Relaxed surfaces of NdFe2Si2 (I4/mmm)

Miller indices refer to the conventional cell with roughly a = 4.0 Å, c = 9.7 Å. A slab's termination, or an adsorbate's site, needn't be the most stable one. Unless it was free, the lattice is the bulk crystal's, which may come from another functional.

A (001) slab with N added as an adsorbate (16 Fe, 1 N, 8 Nd and 16 Si atoms), relaxed in RPBE with the first 22 atoms held:
41
Lattice="5.7175 5.7175 0 -5.7175 5.7175 0 0 0 25.3728" pbc="T T F"
Nd 0 0 6.864
Nd 0 5.718 6.864
Si 0 2.859 7.927
Si -2.859 5.718 7.927
Si 2.859 5.718 7.927
Si 0 8.576 7.927
Fe -1.453 1.453 8.976
Fe 1.453 1.453 8.976
Fe -4.264 4.264 8.976
Fe -1.453 4.264 8.976
Fe 1.453 4.264 8.976
Fe 4.264 4.264 8.976
Fe -1.453 7.171 8.976
Fe 1.453 7.171 8.976
Si 0 0 10.041
Si 0 5.718 10.041
Si -2.859 2.859 10.114
Si 2.859 2.859 10.114
Nd 0 2.859 11.436
Nd -2.859 5.718 11.436
Nd 2.859 5.718 11.436
Nd 0 8.576 11.436
Si 2.859 2.887 12.844
Si 0.039 5.718 12.763
Si 5.678 5.718 12.763
Si 2.859 8.548 12.844
Fe 1.383 1.435 13.837
Fe -1.383 4.282 13.837
Fe -1.383 7.153 13.837
Fe 1.383 10 13.837
Fe -1.412 1.415 13.926
Fe 1.412 4.302 13.926
Fe 1.412 7.133 13.926
Fe -1.412 10.02 13.926
Si -2.859 5.718 14.8
Si 2.859 5.718 14.934
Si 0 2.859 14.954
Si 0 8.576 14.954
Nd -2.859 3.341 16.251
Nd -2.859 8.095 16.251
N -2.859 5.718 16.551

A (001) slab (16 Fe, 8 Nd and 16 Si atoms), relaxed in RPBE with the first 22 atoms held:
40
Lattice="5.7175 5.7175 0 -5.7175 5.7175 0 0 0 25.3728" pbc="T T F"
Nd 0 0 6.864
Nd 0 5.718 6.864
Si 0 2.859 7.927
Si -2.859 5.718 7.927
Si 2.859 5.718 7.927
Si 0 8.576 7.927
Fe -1.453 1.453 8.976
Fe 1.453 1.453 8.976
Fe -4.264 4.264 8.976
Fe -1.453 4.264 8.976
Fe 1.453 4.264 8.976
Fe 4.264 4.264 8.976
Fe -1.453 7.171 8.976
Fe 1.453 7.171 8.976
Si 0 0 10.041
Si 0 5.718 10.041
Si -2.859 2.859 10.114
Si 2.859 2.859 10.114
Nd 0 2.859 11.436
Nd -2.859 5.718 11.436
Nd 2.859 5.718 11.436
Nd 0 8.576 11.436
Si -2.859 2.86 12.833
Si -5.716 5.718 12.752
Si -0.001 5.718 12.752
Si -2.859 8.575 12.833
Fe -1.405 1.405 13.895
Fe 1.404 1.405 13.896
Fe -4.313 4.313 13.896
Fe -1.404 4.313 13.896
Fe 1.405 4.313 13.895
Fe 4.312 4.313 13.895
Fe -1.404 7.122 13.896
Fe 1.405 7.122 13.895
Si 0 2.859 14.948
Si -2.859 5.718 14.947
Si 2.859 5.718 14.949
Si 0 8.576 14.948
Nd -2.859 2.862 16.009
Nd -2.859 8.573 16.009
